Relaxed point defects in AgSc3S4Cl2 (P1)

Each is one defect in a periodic cell, named by the atoms that it adds and removes. Nearby atoms may have rearranged, and its site needn't be the most stable one. Unless it was free, the lattice is the bulk crystal's, which may come from another functional.

Cl in place of one Sc atom (Ag5Cl11S20Sc14, charge -4), loosely relaxed in r2SCAN:
50
Lattice="-0.443 6.3291 -7.8987 8.8367 7.8253 0 0.4835 -9.3216 -7.8987" pbc="T T T"
S 5.121 1.295 -13.048
S 1.496 1.447 -12.963
Sc 7.103 2.908 -12.952
Sc 3.349 3.109 -13.032
Cl 0.11 -3.162 -12.801
Cl 5.346 4.737 -12.805
Cl 6.912 -0.606 -10.952
Cl 4.791 7.128 -10.687
Cl 3.281 -0.65 -10.601
Cl 8.474 7.172 -10.606
S 2.011 -5.108 -10.543
Sc 1.467 1.135 -10.496
Sc 5.164 1.094 -10.429
S 3.337 2.894 -10.399
Sc 6.614 8.878 -10.44
S 8.42 10.67 -10.352
S 7.106 2.755 -10.309
Sc 8.913 0.951 -10.094
Ag 1.849 -1.603 -7.99
Ag 5.672 -1.508 -8.026
S 7.759 -0.043 -7.979
S 5.02 1.089 -7.952
Ag -0.075 6.396 -7.961
S 2.964 8.704 -7.951
Cl 0.859 -5.764 -7.927
S 1.478 0.941 -7.942
Ag 3.927 6.5 -7.859
S 6.544 8.87 -7.938
Sc 3.264 2.772 -7.786
Sc 4.577 10.606 -7.756
S 3.86 -3.128 -7.654
Sc 7.251 2.513 -7.696
Ag 6.855 6.527 -7.749
Sc 8.469 10.498 -7.703
S 5.21 4.425 -7.581
S 1.454 4.528 -7.624
S 8.619 4.861 -7.545
S 6.621 12.194 -7.537
S 3.353 2.668 -5.178
S 7.1 2.751 -5.122
Sc 5.171 4.432 -5.061
Sc 8.914 4.609 -5.12
S 8.457 10.488 -5.106
Cl 1.955 -1.453 -4.961
Sc 1.467 4.406 -5.042
Cl 3.339 6.189 -4.949
Cl 6.948 6.201 -4.772
Cl 1.447 0.739 -2.615
Sc 3.29 2.518 -2.515
S 5.165 4.269 -2.483

Cl in place of one Sc atom (Ag5Cl11S20Sc14, charge -3, atomic moments summing to 0.8 μB), loosely relaxed in r2SCAN:
50
Lattice="-0.443 6.3291 -7.8987 8.8367 7.8253 0 0.4835 -9.3216 -7.8987" pbc="T T T"
S 5.126 1.299 -13.054
S 1.491 1.447 -12.981
Sc 3.327 3.118 -13.019
Sc 7.089 2.94 -12.948
Cl 0.108 -3.15 -12.833
Cl 5.325 4.748 -12.767
Cl 6.93 -0.645 -10.813
Cl 4.77 7.134 -10.676
Cl 3.269 -0.668 -10.622
Cl 8.451 7.157 -10.622
S 1.997 -5.085 -10.547
Sc 1.442 1.105 -10.516
Sc 5.142 1.063 -10.478
S 3.331 2.849 -10.378
Sc 6.606 8.872 -10.446
S 8.412 10.666 -10.353
S 7.08 2.759 -10.317
Sc 8.915 1.017 -10.159
Ag 1.86 -1.643 -8.01
S 1.452 0.916 -7.952
S 5.068 0.983 -7.964
Ag 0.024 6.399 -8.001
Cl 0.849 -5.783 -7.927
Ag 5.868 -1.436 -7.873
S 7.885 0.043 -7.869
Ag 3.962 6.508 -7.86
S 2.932 8.696 -7.95
S 6.526 8.88 -7.936
Sc 3.265 2.693 -7.77
Sc 4.547 10.586 -7.769
Sc 7.233 2.585 -7.7
Ag 6.871 6.534 -7.741
Sc 8.46 10.493 -7.726
S 3.931 -3.047 -7.646
S 5.189 4.385 -7.598
S 1.473 4.471 -7.634
S 8.62 4.855 -7.556
S 6.58 12.247 -7.571
S 3.338 2.65 -5.172
S 7.095 2.76 -5.13
Sc 1.46 4.409 -5.06
Sc 5.152 4.431 -5.07
Sc 8.916 4.62 -5.11
S 8.419 10.503 -5.108
Cl 1.948 -1.444 -4.963
Cl 3.322 6.184 -4.97
Cl 6.928 6.207 -4.786
Cl 1.393 0.755 -2.627
Sc 3.276 2.515 -2.518
S 5.145 4.262 -2.491

Cl in place of one Sc atom (Ag5Cl11S20Sc14, charge +1, atomic moments summing to 0.8 μB), relaxed in r2SCAN:
50
Lattice="-0.443 6.3291 -7.8987 8.8367 7.8253 0 0.4835 -9.3216 -7.8987" pbc="T T T"
Sc 5.078 1.506 -15.66
S 7.026 2.972 -15.501
S 5.162 1.293 -13.048
Cl 0.071 -3.057 -12.912
Sc 7.054 3.039 -12.938
Sc 3.286 3.058 -12.856
S 1.419 1.435 -12.812
Cl 5.252 4.754 -12.85
Cl 4.649 7.109 -10.885
Sc 8.952 1.01 -10.568
Sc 6.491 8.794 -10.628
Cl 3.27 -0.7 -10.519
Cl 7.042 -0.712 -10.495
Sc 5.199 0.999 -10.464
S 1.926 -5.103 -10.425
Sc 1.408 1.044 -10.39
S 7.089 2.761 -10.373
Cl 8.341 7.096 -10.436
S 3.346 2.784 -10.285
S 8.297 10.574 -10.261
Ag 3.3 5.999 -8.413
Ag 1.992 -1.526 -7.998
S 5.946 8.507 -8.034
S 8.764 0.711 -7.929
S 5.315 1.041 -7.903
Ag 7.086 6.298 -7.884
S 3.845 8.395 -7.95
S 1.413 0.962 -7.817
Sc 7.137 2.858 -7.781
Sc 3.337 2.662 -7.734
Sc 8.536 10.669 -7.736
S 3.602 -3.338 -7.551
Ag 4.962 -1.334 -7.649
S 1.466 4.534 -7.624
S 5.233 4.551 -7.638
S 8.895 4.695 -7.57
Cl 1.842 -6.764 -7.356
S 3.35 2.835 -5.165
S 7.059 2.88 -5.196
S 8.434 10.579 -5.188
Sc 5.174 4.659 -5.053
Sc 1.475 4.601 -4.986
Sc 8.94 4.652 -4.973
Cl 3.31 6.327 -5.039
Cl 1.967 -1.465 -4.885
Cl 7.035 6.37 -4.93
Sc 3.3 2.56 -2.63
Cl 1.488 0.757 -2.546
S 5.147 4.314 -2.511
Ag 8.734 7.563 -0.352

S in place of one Cl atom (Ag5Cl9S21Sc15, charge -1), loosely relaxed in r2SCAN:
50
Lattice="-0.443 6.3291 -7.8987 8.8367 7.8253 0 0.4835 -9.3216 -7.8987" pbc="T T T"
S 1.475 1.252 -13.07
S 5.19 1.255 -13.086
Sc 3.421 3.123 -12.988
Sc 6.982 3.11 -12.989
Cl 0.141 -3.074 -12.887
S 5.22 4.756 -12.767
Cl 3.297 -0.765 -10.575
Cl 7.019 -0.759 -10.554
Cl 8.416 7.043 -10.551
Sc 1.455 0.971 -10.504
Sc 5.172 0.962 -10.505
Sc 8.868 0.973 -10.497
Cl 4.683 7.07 -10.5
Sc 6.573 8.776 -10.472
S 1.911 -5.095 -10.396
S 3.304 2.716 -10.388
S 7.036 2.725 -10.386
S 8.426 10.548 -10.393
S 1.446 0.935 -7.954
S 5.174 0.953 -7.979
Ag 1.925 -1.507 -7.904
Ag 9.273 -1.507 -7.901
S 8.894 0.949 -7.947
Ag 3.273 6.325 -7.903
Ag 7 6.319 -7.908
S 2.845 8.777 -7.932
S 6.568 8.767 -7.938
Sc 1.912 -5.125 -7.757
Sc 3.307 2.676 -7.799
Sc 7.028 2.684 -7.799
Sc 4.704 10.528 -7.78
Sc 8.417 10.52 -7.752
S 3.757 -3.332 -7.685
S 6.56 12.309 -7.685
S 1.441 4.493 -7.631
S 5.154 4.497 -7.623
S 8.875 4.504 -7.627
Ag 5.588 -1.425 -7.355
S 3.31 2.719 -5.162
S 7.03 2.72 -5.164
S 8.429 10.569 -5.166
Sc 1.441 4.474 -5.062
Sc 5.177 4.471 -5.059
Sc 8.908 4.477 -5.057
Cl 1.884 -1.582 -4.979
Cl 3.335 6.205 -4.965
Cl 7.042 6.207 -4.962
Cl 1.41 0.721 -2.632
Sc 3.268 2.457 -2.57
S 5.151 4.206 -2.5

S in place of one Ag atom (Ag4Cl10S21Sc15, charge +3), loosely relaxed in r2SCAN:
50
Lattice="-0.443 6.3291 -7.8987 8.8367 7.8253 0 0.4835 -9.3216 -7.8987" pbc="T T T"
S 7.199 3.195 -15.41
S 1.499 1.268 -13.073
S 5.284 1.365 -13.082
Sc 3.367 3.069 -12.915
Cl 5.252 4.796 -12.79
Cl 0.067 -2.991 -12.73
Sc 7.118 3.119 -12.709
Cl 6.902 -0.856 -10.621
Sc 8.907 0.687 -10.612
Cl 4.697 7.083 -10.553
Cl 3.288 -0.753 -10.489
Sc 5.159 0.939 -10.464
Sc 1.451 0.973 -10.488
Cl 8.408 7.091 -10.5
Sc 6.551 8.799 -10.507
S 3.327 2.762 -10.378
S 1.8 -5.237 -10.282
S 7.167 2.572 -10.251
S 8.427 10.576 -10.331
Ag 1.869 -1.537 -7.921
S 8.977 -0.146 -7.893
S 1.524 0.958 -7.905
S 5.222 1.058 -7.899
Ag 7.105 6.298 -7.947
S 2.803 8.787 -7.932
S 6.528 8.753 -7.919
Sc 3.361 2.675 -7.801
Ag 3.093 6.345 -7.819
Sc 4.649 10.405 -7.79
Sc 2.095 -4.936 -7.733
Ag 5.487 -1.355 -7.679
Sc 6.813 3.011 -7.728
Sc 8.435 10.305 -7.725
S 3.87 -3.268 -7.65
S 8.902 4.435 -7.647
S 1.152 4.734 -7.572
S 5.05 4.689 -7.646
S 6.985 2.828 -5.189
S 3.234 2.927 -5.212
Cl 1.95 -1.572 -5.055
S 8.425 10.603 -5.139
Sc 8.91 4.539 -5.025
Sc 5.145 4.659 -5.003
Cl 7.096 6.293 -5.021
Sc 1.381 4.652 -4.875
Cl 3.268 6.34 -4.907
Cl 1.559 0.676 -2.863
Sc 3.31 2.454 -2.615
S 5.147 4.268 -2.469
S 8.674 7.306 -0.578

S in place of one Ag atom (Ag4Cl10S21Sc15, charge +1), loosely relaxed in r2SCAN:
50
Lattice="-0.443 6.3291 -7.8987 8.8367 7.8253 0 0.4835 -9.3216 -7.8987" pbc="T T T"
S 7.279 3.703 -15.453
S 5.305 1.405 -13.134
S 1.507 1.217 -13.045
Sc 3.36 3.034 -12.953
Sc 7.136 3.217 -12.783
Cl 5.175 4.819 -12.791
Cl 0.23 -3.032 -12.689
Cl 6.886 -0.796 -10.709
Cl 3.28 -0.767 -10.56
Sc 8.864 0.752 -10.475
Sc 1.448 0.947 -10.472
Sc 5.14 0.974 -10.519
S 3.293 2.733 -10.395
Cl 4.727 7.067 -10.45
Cl 8.376 7.05 -10.45
Sc 6.562 8.818 -10.414
S 8.441 10.568 -10.369
S 1.853 -5.212 -10.336
S 7.075 2.663 -10.315
S 9.171 -1.259 -8.133
S 5.145 0.911 -7.967
Ag 1.683 -1.572 -7.929
Ag 5.465 -1.532 -7.885
S 1.468 0.913 -7.914
Ag 3.249 6.243 -7.895
Ag 7.021 6.362 -7.931
S 2.797 8.686 -7.906
S 6.578 8.883 -7.864
Sc 1.928 -5.164 -7.758
S 8.771 0.78 -7.829
Sc 3.311 2.678 -7.752
Sc 4.553 10.378 -7.772
Sc 8.538 10.503 -7.756
S 3.739 -3.374 -7.653
Sc 6.887 2.694 -7.725
S 8.855 4.34 -7.637
S 1.489 4.422 -7.587
S 5.172 4.52 -7.609
S 8.372 10.652 -5.156
Cl 1.913 -1.63 -5.056
S 3.359 2.741 -5.142
S 7.01 2.715 -5.111
Sc 8.903 4.441 -5.044
Sc 1.48 4.494 -5.025
Sc 5.188 4.521 -5.016
Cl 7.101 6.209 -5.023
Cl 3.356 6.233 -4.941
Cl 1.521 0.701 -2.871
Sc 3.275 2.426 -2.605
S 5.137 4.244 -2.44

S in place of one Ag atom (Ag4Cl10S21Sc15, charge +2, atomic moments summing to 0.7 μB), loosely relaxed in r2SCAN:
50
Lattice="-0.443 6.3291 -7.8987 8.8367 7.8253 0 0.4835 -9.3216 -7.8987" pbc="T T T"
S 1.502 1.188 -13.062
S 5.342 1.453 -13.122
Sc 3.331 3.019 -12.933
Cl 0.236 -2.977 -12.766
Cl 5.111 4.839 -12.774
Sc 7.103 3.319 -12.732
Cl 6.973 -0.729 -10.715
Cl 3.37 -0.771 -10.6
Sc 8.881 0.908 -10.642
Sc 1.488 0.889 -10.498
Sc 5.187 1.005 -10.522
S 1.886 -5.17 -10.353
S 3.301 2.729 -10.401
Cl 4.697 7.021 -10.44
Cl 8.417 7.008 -10.444
Sc 6.571 8.739 -10.423
S 7.091 2.76 -10.307
S 8.459 10.495 -10.329
S 9.028 -1.295 -8.15
S 5.177 1 -7.977
Ag 1.97 -1.637 -7.906
Ag 5.088 -1.396 -7.866
S 1.569 0.831 -7.923
S 8.765 0.758 -7.89
Ag 3.165 6.182 -7.916
Ag 7.1 6.287 -7.881
S 2.737 8.622 -7.913
S 6.604 8.777 -7.853
Sc 1.946 -5.156 -7.762
Sc 3.324 2.722 -7.764
Sc 8.62 10.307 -7.766
Sc 6.902 2.78 -7.698
Sc 4.56 10.215 -7.736
S 3.821 -3.46 -7.65
S 1.417 4.4 -7.624
S 8.901 4.378 -7.614
S 5.165 4.552 -7.576
S 7.511 -2.407 -7.538
S 8.327 10.735 -5.213
S 7.022 2.709 -5.118
S 3.336 2.751 -5.148
Sc 1.488 4.538 -5.062
Cl 1.912 -1.62 -5.024
Sc 8.918 4.441 -5.007
Sc 5.192 4.52 -4.968
Cl 3.364 6.239 -4.947
Cl 7.108 6.19 -4.942
Cl 1.41 0.726 -2.836
Sc 3.272 2.393 -2.621
S 5.15 4.181 -2.392

S in place of one Sc atom (Ag5Cl10S21Sc14, charge +1), relaxed in r2SCAN:
50
Lattice="-0.443 6.3291 -7.8987 8.8367 7.8253 0 0.4835 -9.3216 -7.8987" pbc="T T T"
S 6.944 2.971 -15.531
S 3.34 2.497 -13.305
S 1.686 1.204 -13.098
S 4.998 1.218 -13.094
Cl 0.116 -3.038 -12.872
Sc 7.039 3.16 -12.919
Cl 5.329 4.81 -12.856
Cl 6.945 -0.739 -10.656
Cl 4.732 7.058 -10.583
Cl 8.478 7.104 -10.627
Sc 8.832 0.941 -10.537
Sc 6.61 8.785 -10.519
S 1.917 -5.12 -10.419
Cl 3.286 -0.789 -10.373
S 7.003 2.723 -10.386
S 8.453 10.571 -10.403
Sc 1.515 0.997 -10.307
Sc 5.1 0.969 -10.31
S 3.32 2.717 -10.334
S 8.858 0.912 -7.963
Ag 3.326 6.286 -7.956
Ag 7.067 6.297 -7.987
S 2.858 8.713 -7.982
S 6.64 8.755 -7.95
Sc 1.882 -5.271 -7.913
Ag 9.203 -1.54 -7.917
Sc 4.758 10.37 -7.91
S 5.155 1.02 -7.831
S 1.448 1.108 -7.834
Sc 7.018 2.733 -7.772
Sc 3.319 2.814 -7.801
Sc 8.411 10.637 -7.789
Ag 6.206 -1.157 -7.582
S 8.953 4.407 -7.646
S 1.417 4.598 -7.643
S 5.209 4.57 -7.634
Ag 1.099 -1.216 -7.53
S 3.78 -3.433 -7.443
S 3.322 2.794 -5.182
S 7.085 2.786 -5.167
S 8.374 10.643 -5.18
Sc 1.469 4.546 -5.075
Sc 5.188 4.546 -5.067
Cl 1.852 -1.586 -4.983
Sc 8.928 4.616 -5.037
Cl 7.063 6.269 -4.995
Cl 3.343 6.272 -4.938
Cl 1.38 0.727 -2.693
Sc 3.287 2.388 -2.646
S 5.147 4.215 -2.515

S in place of one Sc atom (Ag5Cl10S21Sc14, charge -1), loosely relaxed in r2SCAN:
50
Lattice="-0.443 6.3291 -7.8987 8.8367 7.8253 0 0.4835 -9.3216 -7.8987" pbc="T T T"
S 6.985 2.947 -15.508
S 5.171 1.251 -13.041
Sc 7.044 3.002 -12.978
Sc 3.319 3.055 -12.966
Cl 0.072 -3.082 -12.922
S 1.44 1.46 -12.817
Cl 5.272 4.75 -12.818
Cl 3.317 -0.685 -10.566
Sc 8.958 1.022 -10.583
Cl 4.678 7.099 -10.604
Cl 8.424 7.122 -10.577
S 1.934 -5.102 -10.487
Cl 7.056 -0.7 -10.45
Sc 6.55 8.82 -10.477
Sc 5.218 1.027 -10.442
Sc 1.444 1.056 -10.408
S 7.101 2.772 -10.392
S 3.383 2.802 -10.343
S 8.362 10.614 -10.326
S 2.85 8.542 -8.069
S 9.014 0.741 -7.994
Ag 3.296 6.137 -8.032
Ag 1.927 -1.515 -7.918
S 1.471 0.956 -7.875
S 5.308 1.069 -7.907
S 6.481 8.748 -7.948
Ag 4.841 -1.272 -7.751
Sc 3.321 2.729 -7.802
Sc 7.134 2.905 -7.773
Ag 7.181 6.39 -7.828
Sc 8.37 10.487 -7.771
Sc 4.646 10.587 -7.772
S 1.409 4.472 -7.654
S 3.731 -3.393 -7.589
S 5.195 4.543 -7.624
S 8.895 4.604 -7.573
S 1.995 -6.477 -7.157
S 3.347 2.78 -5.226
S 7.061 2.819 -5.172
S 8.408 10.55 -5.191
Sc 1.435 4.529 -5.063
Sc 5.2 4.568 -5.055
Sc 8.918 4.621 -5.049
Cl 3.306 6.258 -5.005
Cl 1.972 -1.485 -4.95
Cl 6.999 6.311 -4.835
Cl 1.422 0.738 -2.73
Sc 3.236 2.509 -2.74
S 5.114 4.241 -2.504
Ag 8.748 7.611 -0.162

S in place of one Sc atom (Ag5Cl10S21Sc14, charge -3), loosely relaxed in r2SCAN:
50
Lattice="-0.443 6.3291 -7.8987 8.8367 7.8253 0 0.4835 -9.3216 -7.8987" pbc="T T T"
S 5.802 0.547 -13.131
S 1.338 1.324 -13.114
Cl 5.898 5.194 -13.121
S 4.605 2.216 -13.035
Sc 7.04 2.933 -13.022
Cl 0.235 -3.2 -12.892
Cl 3.332 -0.596 -10.786
Sc 1.484 1.103 -10.596
Sc 5.082 1.194 -10.619
Cl 8.47 7.07 -10.641
Cl 4.67 6.998 -10.501
Sc 6.595 8.729 -10.522
S 1.902 -5.15 -10.389
Cl 6.986 -0.728 -10.354
Sc 8.878 0.953 -10.432
S 7.068 2.796 -10.442
S 8.381 10.561 -10.38
S 3.225 2.865 -10.244
S 3.782 -3.344 -8.197
S 1.465 0.837 -8.018
S 5.213 1.048 -8.039
S 6.586 8.712 -8.022
S 8.894 1.112 -7.911
Ag 6.939 6.296 -7.884
Sc 3.259 2.646 -7.787
Sc 7.01 2.825 -7.794
Ag 3.016 6.347 -7.838
S 2.819 8.815 -7.84
Sc 8.48 10.394 -7.752
Sc 1.935 -4.965 -7.711
Ag 2.079 -1.559 -7.666
S 8.837 4.611 -7.659
Sc 4.661 10.557 -7.677
S 6.626 12.15 -7.667
S 1.408 4.405 -7.575
S 5.081 4.538 -7.571
Ag 4.942 -1.322 -7.549
Ag 8.005 -1.104 -7.546
S 7.016 2.777 -5.195
S 3.342 2.632 -5.089
Sc 1.48 4.37 -5.053
Sc 8.935 4.609 -5.054
S 8.528 10.448 -5.126
Cl 1.608 -1.355 -4.984
Sc 5.145 4.437 -5.007
Cl 3.309 6.164 -4.906
Cl 6.904 6.244 -4.896
Sc 3.278 2.431 -2.5
S 5.174 4.135 -2.467
Cl 1.403 0.719 -2.433

S in place of one Sc atom (Ag5Cl10S21Sc14, charge -2, atomic moments summing to 0.7 μB), loosely relaxed in r2SCAN:
50
Lattice="-0.443 6.3291 -7.8987 8.8367 7.8253 0 0.4835 -9.3216 -7.8987" pbc="T T T"
S 4.511 2.349 -13.216
S 5.643 0.658 -13.094
S 1.325 1.231 -13.096
Cl 5.936 5.273 -13.1
Sc 7.009 2.997 -13.047
Cl 0.233 -3.171 -12.899
Cl 3.332 -0.667 -10.679
Sc 1.471 1.038 -10.573
Cl 8.445 7.029 -10.616
Sc 8.87 0.999 -10.462
Sc 5.085 1.129 -10.499
S 7.015 2.811 -10.462
Cl 4.659 6.996 -10.517
Sc 6.595 8.708 -10.544
S 1.928 -5.107 -10.368
Cl 6.996 -0.707 -10.411
S 8.391 10.536 -10.397
S 3.25 2.801 -10.291
S 3.835 -3.348 -7.972
S 1.49 0.863 -7.989
S 5.215 1.056 -7.987
S 6.598 8.691 -8.01
S 8.843 1.101 -7.93
Ag 3.008 6.333 -7.86
Ag 6.975 6.272 -7.886
S 2.842 8.798 -7.869
Sc 3.269 2.69 -7.8
Sc 7 2.862 -7.806
Sc 8.486 10.403 -7.767
Sc 4.749 10.467 -7.79
Sc 1.892 -5.078 -7.679
S 8.88 4.587 -7.672
S 6.622 12.151 -7.689
Ag 2.041 -1.538 -7.597
Ag 8.046 -1.142 -7.577
S 1.401 4.417 -7.6
S 5.082 4.57 -7.601
Ag 4.9 -1.271 -7.363
S 7.021 2.761 -5.211
S 3.34 2.661 -5.121
Sc 1.476 4.407 -5.064
Sc 8.96 4.574 -5.054
S 8.476 10.496 -5.134
Sc 5.174 4.459 -5.042
Cl 1.733 -1.452 -4.95
Cl 3.326 6.18 -4.924
Cl 6.961 6.241 -4.91
Cl 1.378 0.742 -2.483
Sc 3.266 2.419 -2.533
S 5.171 4.136 -2.488

Ag in place of one Cl atom (Ag6Cl9S20Sc15, charge +2), loosely relaxed in r2SCAN:
50
Lattice="-0.443 6.3291 -7.8987 8.8367 7.8253 0 0.4835 -9.3216 -7.8987" pbc="T T T"
S 6.981 2.98 -15.569
S 1.485 1.251 -13.024
S 5.208 1.26 -13.027
Sc 7.072 3.086 -13.045
Cl 5.191 4.777 -12.966
Cl 0.091 -3.02 -12.878
Sc 3.346 3.032 -12.915
Cl 4.71 7.06 -10.596
Cl 8.483 7.12 -10.583
Cl 6.968 -0.72 -10.539
Sc 8.907 0.952 -10.485
Sc 1.279 1.181 -10.471
Sc 5.377 1.177 -10.484
Sc 6.556 8.778 -10.48
S 1.925 -5.081 -10.374
S 3.329 2.702 -10.403
S 7.13 2.856 -10.408
S 8.354 10.681 -10.394
Ag 3.81 -3.074 -10.135
S 1.495 1.043 -7.987
S 5.159 1.079 -7.974
S 2.871 8.743 -7.951
Ag 9.162 -1.522 -7.91
Ag 4.703 -1.247 -7.877
S 8.844 0.935 -7.941
Ag 3.313 6.32 -7.936
Ag 7.148 6.326 -7.886
S 6.648 8.749 -7.949
Ag 1.671 -1.364 -7.835
Sc 3.303 2.844 -7.776
Sc 7.064 2.765 -7.763
Sc 8.404 10.602 -7.754
Sc 1.888 -5.266 -7.732
S 8.96 4.484 -7.653
Sc 4.782 10.426 -7.74
S 3.754 -3.418 -7.628
S 1.411 4.594 -7.626
S 5.194 4.599 -7.621
S 7.044 2.802 -5.167
S 3.317 2.853 -5.179
S 8.437 10.608 -5.167
Sc 1.416 4.559 -5.069
Sc 5.216 4.571 -5.064
Sc 8.905 4.564 -5.082
Cl 1.969 -1.547 -4.997
Cl 7.08 6.297 -4.955
Cl 3.32 6.425 -4.797
Cl 1.41 0.733 -2.676
Sc 3.29 2.433 -2.607
S 5.162 4.235 -2.488

Ag in place of one S atom (Ag6Cl10S19Sc15, charge +1), loosely relaxed in r2SCAN:
50
Lattice="-0.443 6.3291 -7.8987 8.8367 7.8253 0 0.4835 -9.3216 -7.8987" pbc="T T T"
S 7.019 3.015 -15.544
S 1.547 1.384 -13.092
S 5.12 1.373 -13.085
Sc 7.058 3.058 -12.988
Cl 0.107 -3.066 -12.887
Cl 5.231 4.847 -12.87
Sc 3.339 3.168 -12.785
Cl 3.295 -0.718 -10.68
Cl 7.005 -0.743 -10.555
Cl 8.417 7.076 -10.592
Sc 1.44 0.97 -10.461
Sc 5.179 0.972 -10.461
Sc 8.855 0.959 -10.479
Cl 4.677 7.081 -10.509
Sc 6.584 8.782 -10.486
S 1.901 -5.045 -10.375
S 7.03 2.75 -10.401
S 8.429 10.563 -10.39
S 3.312 2.77 -10.348
Ag 3.767 -3.486 -9.284
S 1.48 0.879 -7.945
S 5.164 0.896 -7.933
S 8.844 0.929 -7.922
Ag 7.019 6.274 -7.917
Ag 3.231 6.387 -7.908
S 6.619 8.739 -7.932
S 2.852 8.871 -7.902
Sc 6.976 2.705 -7.783
Sc 8.47 10.513 -7.77
Sc 1.782 -5.193 -7.745
Ag 2.271 -1.786 -7.725
Sc 3.307 2.636 -7.723
Sc 4.841 10.449 -7.746
Ag 5.05 -1.776 -7.616
S 1.459 4.501 -7.634
S 5.132 4.512 -7.637
S 8.904 4.527 -7.629
S 7.041 2.782 -5.158
S 8.417 10.591 -5.155
S 3.314 2.755 -5.129
Sc 1.458 4.52 -5.087
Sc 5.181 4.529 -5.088
Sc 8.893 4.561 -5.064
Cl 1.924 -1.489 -4.955
Cl 3.33 6.25 -4.957
Cl 7.038 6.269 -4.967
Cl 1.418 0.756 -2.616
Sc 3.279 2.478 -2.551
S 5.152 4.268 -2.482
Ag 8.812 7.783 -0.036

Ag in place of one S atom (Ag6Cl10S19Sc15, charge +3), loosely relaxed in r2SCAN:
50
Lattice="-0.443 6.3291 -7.8987 8.8367 7.8253 0 0.4835 -9.3216 -7.8987" pbc="T T T"
S 6.907 2.935 -15.486
S 1.585 1.293 -13.014
S 5.089 1.301 -13.019
Sc 7.008 3.03 -12.891
Cl 5.155 4.774 -12.869
Cl 8.875 4.762 -12.823
Sc 3.348 3.099 -12.587
Cl 6.982 -0.81 -10.621
Cl 8.422 7.041 -10.565
Sc 8.846 0.887 -10.512
Cl 4.677 7.07 -10.52
Sc 6.605 8.743 -10.471
Sc 1.412 0.94 -10.393
Sc 5.185 0.923 -10.394
S 8.443 10.55 -10.366
S 1.864 -5.082 -10.266
Ag 3.781 -3.374 -10.263
Cl 3.291 -0.829 -10.27
S 7.015 2.687 -10.339
S 3.313 2.709 -10.225
Ag 3.335 6.303 -8.143
S 8.752 0.786 -7.92
S 5.13 0.95 -7.854
S 1.451 1.053 -7.862
S 6.738 8.685 -7.901
Ag 6.949 6.237 -7.772
S 2.857 8.798 -7.849
Sc 8.464 10.629 -7.758
Ag 8.384 14.014 -7.825
Sc 1.713 -5.463 -7.652
Ag 0.986 -1.266 -7.711
Ag 6.412 -1.123 -7.724
Sc 6.962 2.691 -7.732
Sc 4.911 10.219 -7.651
Sc 3.318 2.713 -7.613
S 8.973 4.347 -7.601
S 5.165 4.502 -7.573
S 1.474 4.565 -7.584
S 7.028 2.748 -5.112
S 8.422 10.629 -5.137
Cl 1.986 -1.583 -5.021
S 3.311 2.841 -5.049
Sc 8.93 4.484 -5.018
Sc 1.425 4.578 -5.023
Sc 5.223 4.552 -5.013
Cl 3.35 6.332 -5.031
Cl 7.119 6.238 -4.935
Cl 1.433 0.735 -2.634
Sc 3.272 2.473 -2.512
S 5.186 4.258 -2.362

Ag in place of one S atom (Ag6Cl10S19Sc15, charge +2, atomic moments summing to 0.6 μB), loosely relaxed in r2SCAN:
50
Lattice="-0.443 6.3291 -7.8987 8.8367 7.8253 0 0.4835 -9.3216 -7.8987" pbc="T T T"
S 6.921 3.016 -15.539
S 5.106 1.34 -13.068
S 1.551 1.354 -13.069
Sc 7.033 3.066 -12.96
Cl 5.171 4.816 -12.906
Cl 8.902 4.779 -12.877
Sc 3.34 3.124 -12.696
Cl 6.987 -0.762 -10.557
Cl 8.421 7.075 -10.575
Cl 3.274 -0.791 -10.519
Sc 8.849 0.936 -10.496
Sc 5.185 0.965 -10.453
Cl 4.688 7.084 -10.535
Sc 6.584 8.772 -10.493
Sc 1.41 0.978 -10.447
S 7.017 2.736 -10.385
S 8.43 10.576 -10.39
S 1.901 -5.053 -10.344
S 3.307 2.75 -10.305
Ag 3.78 -3.435 -9.373
Ag 2.183 -1.614 -7.896
S 1.447 0.938 -7.922
S 5.155 0.919 -7.922
S 8.797 0.883 -7.929
Ag 7.076 6.229 -7.906
Ag 3.276 6.36 -7.898
S 6.662 8.706 -7.93
S 2.844 8.831 -7.899
Ag 8.317 14.066 -7.912
Ag 5.307 -1.648 -7.794
Sc 6.985 2.716 -7.771
Sc 8.458 10.545 -7.773
Sc 1.751 -5.3 -7.728
Sc 3.294 2.676 -7.688
Sc 4.863 10.337 -7.726
S 0.152 -3.31 -7.643
S 1.438 4.534 -7.626
S 5.148 4.521 -7.63
S 7.047 2.801 -5.157
S 8.403 10.625 -5.159
Cl 1.989 -1.512 -5.075
S 3.308 2.804 -5.119
Sc 1.436 4.563 -5.074
Sc 5.193 4.564 -5.077
Sc 8.907 4.568 -5.066
Cl 7.069 6.284 -4.976
Cl 3.33 6.277 -4.937
Cl 1.41 0.746 -2.653
Sc 3.273 2.454 -2.56
S 5.147 4.265 -2.451
